Relaxed structures from a DFT study of B on Si's site next to interstitial Cu in Si (Fd-3m)

They can include metastable forms, forms that only their symmetry keeps from distorting, and reference structures, such as a clean host or a free molecule. Many lattices were held, and may come from another functional. Learned potentials proposed many of the starting structures, and made any amorphous part.

A supercell with the defect (1 B, 1 Cu and 215 Si atoms), relaxed in r2SCAN:
217
Lattice="16.3327 0 0 0 0 16.3327 0 -16.3327 0" pbc="T T T"
Si 0.68 -15.653 0.681
Si 6.126 -15.651 0.679
Si 11.571 -15.642 0.671
Si 3.405 -12.929 0.679
Si 8.851 -12.926 0.675
Si 14.29 -12.929 0.679
Si 0.678 -10.209 0.679
Si 6.135 -10.206 0.671
Si 11.57 -10.207 0.675
Si 3.396 -7.489 0.676
Si 8.848 -7.487 0.679
Si 14.288 -7.489 0.677
Si 0.678 -4.767 0.679
Si 6.124 -4.765 0.681
Si 11.568 -4.766 0.679
Si 3.403 -2.042 0.681
Si 8.848 -2.04 0.679
Si 14.288 -2.048 0.676
Si 4.765 -14.29 2.041
Si 10.21 -14.288 2.038
Si 15.65 -14.292 2.041
Si 2.041 -11.568 2.04
Si 7.489 -11.567 2.038
Si 12.929 -11.567 2.04
Si 4.767 -8.847 2.038
Si 10.21 -8.848 2.04
Si 15.65 -8.848 2.04
Si 2.04 -6.127 2.041
Si 7.485 -6.127 2.041
Si 12.93 -6.127 2.04
Si 4.764 -3.403 2.041
Si 10.209 -3.403 2.04
Si 15.651 -3.404 2.041
Si 2.041 -0.68 2.041
Si 7.487 -0.68 2.041
Si 12.93 -0.677 2.038
Si 3.403 -15.653 3.403
Si 8.848 -15.651 3.401
Si 14.288 -15.647 3.409
Si 0.68 -12.933 3.401
Si 6.126 -12.929 3.401
Si 11.569 -12.929 3.404
Si 3.401 -10.209 3.405
Si 8.848 -10.208 3.404
Si 14.288 -10.207 3.404
Si 0.676 -7.488 3.404
Si 6.13 -7.489 3.409
Si 11.57 -7.489 3.404
Si 3.403 -4.766 3.402
Si 8.845 -4.764 3.401
Si 14.289 -4.768 3.404
Si 0.678 -2.041 3.402
Si 6.125 -2.042 3.403
Si 11.568 -2.044 3.405
Si 2.041 -14.292 4.764
Si 7.486 -14.291 4.762
Si 12.93 -14.279 4.776
Si 4.765 -11.568 4.764
Si 10.207 -11.571 4.764
Si 15.645 -11.577 4.761
Si 12.925 -8.852 4.771
Si 2.035 -8.845 4.77
Si 7.498 -8.847 4.776
Si 4.764 -6.127 4.765
Si 10.201 -6.133 4.761
Si 15.655 -6.123 4.768
Si 2.044 -3.4 4.761
Si 7.485 -3.403 4.764
Si 12.932 -3.409 4.77
Si 4.764 -0.68 4.764
Si 10.209 -0.679 4.764
Si 15.651 -0.68 4.765
Si 0.678 -15.651 6.128
Si 6.124 -15.653 6.126
Si 11.568 -15.651 6.127
Si 3.404 -12.933 6.125
Si 8.845 -12.932 6.126
Si 14.286 -12.911 6.149
Si 0.681 -10.232 6.125
Si 6.127 -10.209 6.127
Si 11.564 -10.214 6.131
Si 3.401 -7.488 6.129
Si 8.866 -7.491 6.149
Si 14.29 -7.487 6.131
Si 0.684 -4.761 6.122
Si 6.126 -4.767 6.128
Si 11.545 -4.764 6.124
Si 3.403 -2.041 6.127
Si 8.844 -2.04 6.125
Si 14.289 -2.043 6.129
Si 4.765 -14.292 7.488
Si 10.208 -14.29 7.487
Si 15.649 -14.287 7.489
Si 2.044 -11.577 7.493
Si 7.487 -11.569 7.487
Si 12.926 -11.538 7.517
Si 10.239 -8.851 7.517
Si 15.632 -8.899 7.506
Si 4.765 -8.848 7.488
Si 2.038 -6.123 7.483
Si 7.49 -6.128 7.489
Si 12.878 -6.145 7.505
Si 4.764 -3.404 7.487
Si 10.2 -3.4 7.493
Si 15.654 -3.407 7.483
Si 2.04 -0.68 7.487
Si 7.485 -0.68 7.488
Si 12.929 -0.679 7.488
Si 8.848 -15.651 8.848
Si 3.396 -15.648 8.85
Si 6.126 -12.929 8.848
Si 11.562 -12.924 8.847
Si 3.401 -10.207 8.85
Si 8.853 -10.215 8.847
Si 0.675 -7.487 8.848
Si 3.401 -4.768 8.849
Si 14.29 -4.77 8.848
Si 0.676 -2.043 8.849
Si 6.13 -2.048 8.85
Si 11.57 -2.043 8.85
Si 14.288 -15.649 8.85
Si 0.656 -12.911 8.852
Si 6.128 -7.489 8.85
Si 8.866 -4.788 8.852
Si 14.142 -10.14 8.996
Cu 14.121 -7.655 9.017
Si 11.637 -7.635 8.995
Si 2.029 -14.279 10.208
Si 7.505 -14.272 10.209
Si 12.93 -14.282 10.207
Si 4.765 -11.567 10.209
Si 10.26 -11.517 10.215
Si 15.621 -11.538 10.212
Si 2.034 -8.852 10.213
B 12.907 -8.871 10.231
Si 7.496 -8.847 10.207
Si 10.239 -6.156 10.212
Si 4.765 -6.127 10.208
Si 2.035 -3.409 10.206
Si 7.498 -3.415 10.208
Si 12.925 -3.411 10.213
Si 4.767 -0.677 10.208
Si 10.21 -0.679 10.209
Si 15.65 -0.679 10.208
Si 15.633 -6.144 10.26
Si 11.714 -10.062 11.424
Si 14.143 -7.635 11.502
Si 0.678 -15.651 11.57
Si 6.135 -15.642 11.567
Si 11.57 -15.647 11.567
Si 3.401 -12.929 11.569
Si 8.879 -12.898 11.562
Si 14.291 -12.924 11.576
Si 0.674 -10.213 11.574
Si 6.13 -10.207 11.567
Si 3.401 -7.489 11.567
Si 8.853 -7.486 11.576
Si 0.681 -4.764 11.593
Si 6.126 -4.766 11.57
Si 11.564 -4.77 11.574
Si 3.401 -2.044 11.57
Si 8.848 -2.043 11.569
Si 14.288 -2.043 11.567
Si 4.767 -14.288 12.928
Si 10.212 -14.28 12.926
Si 15.651 -14.29 12.93
Si 2.042 -11.571 12.931
Si 7.497 -11.565 12.925
Si 12.923 -11.517 12.878
Si 10.26 -8.854 12.878
Si 15.621 -8.851 12.899
Si 4.765 -8.848 12.928
Si 12.926 -6.156 12.899
Si 2.044 -6.133 12.937
Si 7.487 -6.126 12.93
Si 4.765 -3.403 12.929
Si 10.206 -3.403 12.931
Si 15.644 -3.4 12.937
Si 2.041 -0.679 12.929
Si 7.489 -0.677 12.928
Si 12.929 -0.679 12.928
Si 3.405 -15.651 14.29
Si 14.29 -15.651 14.29
Si 8.851 -15.647 14.287
Si 0.68 -12.932 14.293
Si 6.131 -12.926 14.287
Si 11.576 -12.898 14.259
Si 3.401 -10.208 14.29
Si 8.879 -10.201 14.259
Si 14.291 -10.215 14.285
Si 0.656 -7.491 14.272
Si 6.126 -7.487 14.29
Si 11.562 -7.486 14.285
Si 3.404 -4.764 14.293
Si 8.845 -4.765 14.293
Si 14.286 -4.788 14.272
Si 0.68 -2.04 14.293
Si 6.126 -2.04 14.29
Si 11.569 -2.043 14.29
Si 7.488 -14.289 15.65
Si 12.928 -14.272 15.633
Si 4.767 -11.567 15.649
Si 10.212 -11.565 15.641
Si 2.029 -8.847 15.64
Si 7.505 -8.849 15.633
Si 12.93 -8.847 15.642
Si 15.649 -6.128 15.648
Si 12.93 -3.415 15.64
Si 10.21 -0.677 15.649
Si 2.043 -14.291 15.652
Si 15.651 -11.569 15.651
Si 4.765 -6.127 15.653
Si 10.208 -6.126 15.651
Si 2.041 -3.403 15.653
Si 7.486 -3.401 15.652
Si 4.765 -0.68 15.651
Si 15.65 -0.68 15.653
